Relaxed surfaces of VN (P63/mmc)

Miller indices refer to the conventional cell with roughly a = 3.4 Å, c = 4.2 Å. A slab's termination, or an adsorbate's site, needn't be the most stable one. Unless it was free, the lattice is the bulk crystal's, which may come from another functional.

A (0001) slab (6 N and 6 V atoms), relaxed in r2SCAN:
12
Lattice="3.3682 0 0 -1.6841 2.917 0 0 0 24.9027" pbc="T T F"
N 0 1.945 7.196
V 1.684 0.972 7.422
V 0 1.945 9.346
N 1.684 0.972 9.367
N 0 1.945 11.403
V 1.684 0.972 11.451
N 1.684 0.972 13.499
V 0 1.945 13.451
N 0 1.945 15.536
V 1.684 0.972 15.557
V 0 1.945 17.481
N 1.684 0.972 17.707
